Relaxed structures: P63/mmc Sr(0001) on F-43m ZnS(110)

5 cells of Sr(0001) on 4 of ZnS(110), with [1-100] along [1-10]; the film is strained by +2.6% and +0.5% in the plane and −0.5% along its normal. The learned potential PET-MAD placed the film on the substrate, for up to three pairs of terminations. DFT then relaxed up to 6 Å on each side of the interface, with the rest of the substrate held and the rest of the film rigid, and the same atoms of each slab alone.

The interface (S40Sr20Zn40), relaxed in r2SCAN+rVV10:
100
Lattice="-7.595 0 0 -3.7975 -10.7409 0 0 0 43.2" pbc="T T F"
S -7.597 -6.62 6.63
S -3.799 -6.62 6.63
S -7.597 -1.25 6.63
S -3.799 -1.25 6.63
Zn -9.497 -7.673 7.195
Zn -5.699 -7.673 7.195
Zn -5.699 -2.303 7.195
Zn -1.902 -2.303 7.195
Zn -7.593 -5.375 8.57
Zn -3.796 -5.375 8.57
Zn -7.593 -0.004 8.57
Zn -3.796 -0.004 8.57
S -9.493 -9.398 8.672
S -5.695 -9.398 8.672
S -5.695 -4.027 8.672
S -1.898 -4.027 8.672
S -7.594 -6.694 10.529
S -3.796 -6.694 10.529
S -7.594 -1.323 10.529
S -3.796 -1.323 10.529
Zn -9.493 -8.045 10.578
Zn -5.695 -8.045 10.578
Zn -5.695 -2.675 10.578
Zn -1.898 -2.675 10.578
S -9.494 -9.398 12.449
S -5.696 -9.398 12.449
Zn -7.595 -5.37 12.449
Zn -3.798 -5.37 12.449
S -5.696 -4.028 12.449
S -1.899 -4.028 12.449
Zn -3.798 0 12.449
Zn 0 0 12.449
Zn -9.494 -8.056 14.347
Zn -5.696 -8.056 14.347
S -7.595 -6.713 14.347
S -3.798 -6.713 14.347
Zn -5.696 -2.685 14.347
Zn -1.899 -2.685 14.347
S -7.595 -1.343 14.347
S -3.798 -1.343 14.347
S -9.494 -9.398 16.246
S -5.696 -9.398 16.246
Zn -7.595 -5.37 16.246
Zn -3.798 -5.37 16.246
S -5.696 -4.028 16.246
S -1.899 -4.028 16.246
Zn -3.798 0 16.246
Zn 0 0 16.246
Zn -9.494 -8.056 18.145
Zn -5.696 -8.056 18.145
S -7.595 -6.713 18.145
S -3.798 -6.713 18.145
Zn -5.696 -2.685 18.145
Zn -1.899 -2.685 18.145
S -7.595 -1.343 18.145
S -3.798 -1.343 18.145
Zn -11.343 -10.68 20.001
Zn -7.53 -10.705 19.973
Zn -3.8 -5.367 20.048
S -5.682 -4.021 20.044
S -1.893 -4.037 20.047
S -9.43 -9.352 20.078
S -5.657 -9.36 20.052
Zn -7.577 -5.387 20.086
S -7.511 -1.333 21.81
Zn -5.684 -7.986 21.947
Zn -9.51 -7.89 21.929
Zn -5.635 -2.674 21.934
S -3.689 -1.316 21.911
S -3.822 -6.646 21.962
Zn -1.701 -2.789 21.982
S -7.555 -6.606 22.069
Zn -7.798 -10.104 23.029
S -5.823 -9.366 23.89
S -9.667 -9.228 23.913
S -1.542 -3.861 24.023
S -5.373 -3.569 24.016
Zn -7.716 -0.629 24.021
Zn -7.096 -5.425 24.325
Sr -3.624 -5.742 24.711
Sr -3.202 -1.718 25.093
Sr -7.66 -8.15 25.846
Sr -7.235 -2.909 26.12
Sr -3.947 -9.506 26.315
Zn -6.022 -5.791 27.047
Sr -8.556 -5.525 29.249
Sr -4.763 -3.383 29.308
Sr -8.611 -9.873 29.478
Sr -4.847 -7.463 29.53
Sr -1.092 -1.103 29.612
Sr -3.509 -9.733 33.016
Sr -7.307 -7.585 33.016
Sr -3.509 -5.437 33.016
Sr -7.307 -3.289 33.016
Sr -3.509 -1.141 33.016
Sr -8.611 -9.723 36.444
Sr -4.814 -7.574 36.444
Sr -8.611 -5.426 36.444
Sr -4.814 -3.278 36.444
Sr -1.016 -1.13 36.444

The strained slab of P63/mmc Sr(0001) alone (Sr20), relaxed in r2SCAN+rVV10:
20
Lattice="-7.595 0 0 -3.7975 -10.7409 0 0 0 24" pbc="T T F"
Sr -3.376 -9.21 6.823
Sr -7.174 -7.062 6.823
Sr -3.376 -4.913 6.823
Sr -7.174 -2.765 6.823
Sr -3.376 -0.617 6.823
Sr -8.487 -9.211 10.252
Sr -4.69 -7.063 10.252
Sr -8.487 -4.915 10.252
Sr -4.69 -2.767 10.252
Sr -0.892 -0.619 10.252
Sr -3.32 -9.22 13.749
Sr -7.117 -7.072 13.749
Sr -3.32 -4.924 13.749
Sr -7.117 -2.776 13.749
Sr -3.32 -0.627 13.749
Sr -8.422 -9.209 17.177
Sr -4.624 -7.061 17.177
Sr -8.422 -4.913 17.177
Sr -4.624 -2.765 17.177
Sr -0.827 -0.617 17.177
